Relaxed structures from a DFT study of an O vacancy in a stack of monoclinic HfO2(010) between Mo(110) electrodes with 5.6 more O per nm²

They can include metastable forms and reference structures, such as a clean host or a free molecule. Learned potentials proposed many of the starting structures, and made any amorphous part.

A periodic cell (Hf56Mo75O123, net moment 1 μB), relaxed in HSE06:
254
Lattice="10.59 0 0 -1.6816 10.0883 0 -0.1836 -0.7258 30.254" pbc="T T T"
Mo 2.352 4.38 0.013
Mo 7.847 5.649 0.038
Mo 7.57 0.485 0.122
Mo 4.952 2.485 0.082
Mo 7.62 3.085 0.109
Mo -0.073 6.47 0.097
Mo 8.083 8.335 0.1
Mo 0.148 9.128 0.145
Mo -0.218 3.836 0.151
Mo 6.16 1.38 2.147
Mo 3.741 3.434 2.146
Mo 3.984 6.116 2.134
Mo 4.207 8.786 2.119
Mo 0.758 0.045 2.178
Mo 3.46 0.712 2.175
Mo 1.001 2.708 2.191
Mo 9.121 4.774 2.246
Mo 1.284 5.447 2.23
Mo 6.645 6.771 2.229
Mo -1.192 7.411 2.231
Mo 1.508 8.095 2.216
Mo 6.974 9.488 2.155
Mo 8.941 2.087 2.25
Mo 6.441 4.096 2.253
Mo 7.398 0.405 4.39
Mo 10.091 1.067 4.394
Mo 2.24 1.752 4.387
Mo 4.934 2.415 4.37
Mo 7.652 3.101 4.379
Mo -0.212 3.761 4.433
Mo 2.502 4.461 4.383
Mo 5.18 5.098 4.403
Mo 7.917 5.774 4.43
Mo 0.036 6.442 4.433
Mo 2.767 7.144 4.4
Mo 5.467 7.792 4.387
Mo 8.186 8.47 4.432
Mo 0.291 9.128 4.419
Mo 3.014 9.807 4.358
Mo 6.199 1.383 6.5
Mo 1.059 2.76 6.532
Mo 0.764 0.035 6.649
Mo 3.499 0.745 6.584
Mo 8.908 2.064 6.603
Mo 3.727 3.436 6.635
Mo 6.399 4.09 6.556
Mo 9.168 4.774 6.619
Mo 1.274 5.455 6.646
Mo 6.667 6.777 6.605
Mo 1.516 8.137 6.614
Mo 4.236 8.82 6.609
Mo 6.95 9.446 6.616
Mo 3.965 6.126 6.652
Mo -1.204 7.424 6.672
Mo 3.058 9.848 8.614
Mo 10.174 1.3 8.651
Mo 5.033 2.372 8.7
Mo 7.578 2.942 8.674
Mo 7.858 5.625 8.711
Mo 0.252 9.196 8.7
Mo 7.403 0.401 8.813
Mo 2.242 1.742 8.76
Mo -0.207 3.9 8.829
Mo 2.427 4.3 8.791
Mo 5.276 5.099 8.815
Mo 5.464 7.774 8.825
Mo 0.077 6.553 8.919
Mo 2.691 7.235 8.864
Mo 7.985 8.432 8.885
O 9.303 0.08 9.945
O 3.551 5.459 10.023
O 9.422 5.42 10.163
O -0.919 8.13 10.179
O -0.255 2.526 10.518
O 2.385 2.904 10.524
O 4.067 7.907 10.506
O 2.139 0.25 10.598
O 6.533 5.271 10.578
O 1.367 7.106 10.63
O 6.802 7.861 10.564
O 4.994 2.791 10.671
O 7.749 2.945 10.673
O 7.019 0.367 10.916
Hf 8.791 1.415 11.499
Hf 3.641 1.478 11.464
Hf 8.053 6.425 11.489
Hf 2.928 6.449 11.704
Hf 0.964 3.434 11.932
Hf 0.302 8.677 11.859
Hf 5.474 8.743 11.945
Hf 6.331 3.635 11.955
O 2.061 9.718 12.476
O 2.611 4.691 12.612
O 8.873 -0.3 12.674
O 7.966 4.808 12.725
O -1.176 7.364 12.857
O 2.249 2.208 13.037
O -0.411 2.254 13.039
O 4.887 2.297 13.104
O 7.546 2.304 13.142
O 6.763 7.312 13.105
O 4.121 7.386 13.076
O 1.492 7.36 13.156
O 0.065 4.75 13.303
O 5.295 4.821 13.337
O -0.653 9.758 13.379
O 6.287 -0.306 13.546
Hf 8.173 8.711 14.046
Hf 3.672 3.698 14.093
Hf 8.973 3.696 14.093
Hf 2.867 8.778 14.139
Hf 0.161 6.435 14.51
Hf 0.975 1.363 14.552
Hf 6.268 1.436 14.575
Hf 5.47 6.471 14.555
O 9.863 0.335 15.22
O 4.506 0.4 15.231
O 3.721 5.414 15.23
O 9.044 5.402 15.234
O 2.404 2.797 15.574
O 7.716 2.819 15.627
O -1.035 7.826 15.63
O 1.601 7.86 15.642
O 6.903 7.859 15.608
O -0.228 2.794 15.671
O 5.047 2.837 15.709
O 4.245 7.846 15.698
O 1.088 5.401 16.003
O 6.39 5.405 16.028
O 1.895 0.369 16.071
O 7.193 0.391 16.095
Hf 3.627 1.448 16.725
Hf 8.943 1.416 16.698
Hf 2.815 6.469 16.707
Hf 8.114 6.47 16.694
Hf 1.054 3.682 17.129
Hf 6.358 3.685 17.15
Hf 0.233 8.706 17.129
Hf 5.536 8.728 17.144
O 3.639 -0.303 17.818
O 8.952 -0.312 17.823
O 2.783 4.739 17.833
O 8.084 4.751 17.836
O -0.37 2.301 18.197
O 4.921 2.302 18.219
O -1.193 7.339 18.187
O 4.09 7.34 18.213
O 2.272 2.308 18.27
O 7.575 2.305 18.276
O 1.447 7.34 18.289
O 6.746 7.341 18.277
O 0.154 4.735 18.645
O 5.424 4.749 18.644
O 1.012 -0.326 18.662
O 6.295 -0.317 18.66
Hf 3.71 3.703 19.315
Hf 9.001 3.692 19.297
Hf 2.876 8.748 19.285
Hf 8.176 8.727 19.306
Hf 0.999 1.404 19.73
Hf 6.303 1.424 19.743
Hf 5.464 6.473 19.747
Hf 0.174 6.455 19.757
O 4.565 0.372 20.43
O 9.865 0.369 20.419
O 9.061 5.408 20.447
O 3.751 5.4 20.504
O 2.433 2.816 20.8
O 7.731 2.809 20.782
O 1.606 7.869 20.797
O 6.892 7.862 20.794
O -0.223 2.8 20.861
O 5.083 2.806 20.87
O -1.037 7.847 20.877
O 4.241 7.859 20.883
O 7.217 0.374 21.248
O 6.415 5.413 21.203
O 1.918 0.395 21.268
O 1.151 5.412 21.277
Hf 3.66 1.425 21.903
Hf 8.939 1.421 21.912
Hf 8.107 6.482 21.911
Hf 2.813 6.563 21.891
Hf 1.017 3.64 22.3
Hf 6.367 3.691 22.32
Hf 0.227 8.742 22.367
Hf 5.523 8.735 22.359
O 8.936 -0.298 23.042
O 8.079 4.754 23.02
O 3.628 -0.28 23.073
O -0.351 2.285 23.387
O 4.94 2.28 23.385
O 7.58 2.306 23.423
O 1.449 7.341 23.433
O 6.724 7.339 23.444
O -1.199 7.378 23.402
O 4.062 7.358 23.418
O 2.313 2.457 23.47
O 5.327 4.763 23.73
O 6.265 -0.309 23.834
O 0.215 4.731 23.811
O 1.03 -0.272 23.863
Hf 9.019 3.699 24.491
Hf 8.201 8.761 24.51
Hf 3.751 3.627 24.564
Hf 2.875 8.773 24.566
Hf 6.294 1.432 24.929
Hf 0.189 6.438 24.943
Hf 5.451 6.454 24.934
Hf 1.041 1.409 25.044
O 3.688 5.374 25.573
O 9.044 5.426 25.592
O 9.982 0.33 25.715
O 4.634 0.368 25.761
O 7.691 2.86 25.895
O 1.61 7.794 25.935
O 6.94 7.867 25.926
O -0.257 2.813 26.031
O 2.406 2.842 26.004
O 5.071 2.836 26.004
O -1.004 7.855 26.101
O 4.269 7.756 26.18
O 7.318 0.322 26.269
O 6.406 5.449 26.371
O 2.098 0.35 26.498
O 1.032 5.409 26.479
Hf 8.874 1.509 27.076
Hf 8.162 6.514 27.146
Hf 3.672 1.661 27.208
Hf 2.793 6.345 27.159
Hf 5.683 8.75 27.416
Hf 0.316 8.637 27.497
Hf 6.422 3.756 27.566
Hf 0.83 3.64 27.683
O 8.049 4.854 28.248
O 7.391 2.196 28.331
O 8.685 -0.1 28.408
O -0.474 2.191 28.548
O 2.149 2.349 28.537
O 4.722 3.04 28.511
O 6.796 7.375 28.493
O 2.018 7.779 28.45
O 2.163 4.927 28.567
O -0.882 7.214 28.651
O 3.901 0.47 28.89
O 4.221 6.046 28.86
O 1.095 -0.271 28.957
O 4.496 8.784 29.068
Mo 9.911 0.392 30.084
Mo 2.116 1.012 30.226
Mo 5.006 4.458 30.19
Mo 2.473 6.345 30.182
Mo 5.39 7.061 30.2
Mo 2.648 8.978 30.212
